Relaxed crystal structures

Ca5I2O12 (P1), relaxed in PBE:
{"group": "P1", "cell": {"a": 5.604, "b": 5.827, "c": 8.128, "alpha": 88.51, "beta": 90.03, "gamma": 90.22}, "sites": [["I", "1a", 0, 0, 0], ["I", "1a", 0.4984, 0.494, 0.489], ["Ca", "1a", -0.0065, -0.0271, 0.5139], ["Ca", "1a", 0.5049, 0.5078, -0.025], ["Ca", "1a", 0.5102, 0.9449, 0.2451], ["Ca", "1a", 0.987, 0.4347, 0.2512], ["Ca", "1a", 0.4732, 0.0559, 0.7485], ["O", "1a", 0.1014, 0.0387, 0.2259], ["O", "1a", 0.3917, 0.543, 0.2637], ["O", "1a", 0.8803, 0.9637, 0.7848], ["O", "1a", 0.5912, 0.4416, 0.7075], ["O", "1a", 0.7293, 0.1871, 0.0526], ["O", "1a", 0.7704, 0.6739, 0.427], ["O", "1a", 0.2843, 0.8307, 0.9608], ["O", "1a", 0.2276, 0.3055, 0.5227], ["O", "1a", 0.1819, 0.2616, 0.9391], ["O", "1a", 0.3525, 0.7824, 0.5396], ["O", "1a", 0.8216, 0.7378, 0.0744], ["O", "1a", 0.6787, 0.2264, 0.4257]]}

Sr5I2O12 (P1), relaxed in PBE:
{"group": "P1", "cell": {"a": 5.892, "b": 6.053, "c": 8.501, "alpha": 88.01, "beta": 89.56, "gamma": 90.26}, "sites": [["I", "1a", 0, 0, 0], ["I", "1a", 0.5031, 0.488, 0.4796], ["Sr", "1a", 0.9937, 0.9669, 0.5126], ["Sr", "1a", 0.5105, 0.5086, 0.9667], ["Sr", "1a", 0.5062, 0.9534, 0.2414], ["Sr", "1a", 0.9952, 0.4431, 0.2414], ["Sr", "1a", 0.4742, 0.0484, 0.7418], ["O", "1a", 0.0836, 0.0244, 0.219], ["O", "1a", 0.4143, 0.5258, 0.2614], ["O", "1a", 0.8996, 0.975, 0.7902], ["O", "1a", 0.5805, 0.4476, 0.6925], ["O", "1a", 0.7454, 0.1877, 0.0436], ["O", "1a", 0.7602, 0.6682, 0.4258], ["O", "1a", 0.2657, 0.8262, 0.9662], ["O", "1a", 0.2485, 0.2973, 0.5104], ["O", "1a", 0.1875, 0.249, 0.9501], ["O", "1a", 0.3499, 0.7605, 0.5231], ["O", "1a", 0.8177, 0.7508, 0.064], ["O", "1a", 0.6827, 0.2314, 0.4293]]}

BaI2O6 (C2/c), relaxed in PBE:
{"group": "C2/c", "cell": {"a": 13.365, "b": 9.348, "c": 10.213, "beta": 146.07}, "sites": [["Ba", "4e", 0, 0.4059, 0.25], ["I", "8f", 0.1862, 0.745, 0.616], ["O", "8f", 0.9644, 0.6437, 0.3916], ["O", "8f", 0.2542, 0.7168, 0.8606], ["O", "8f", 0.2877, 0.5971, 0.6364]]}
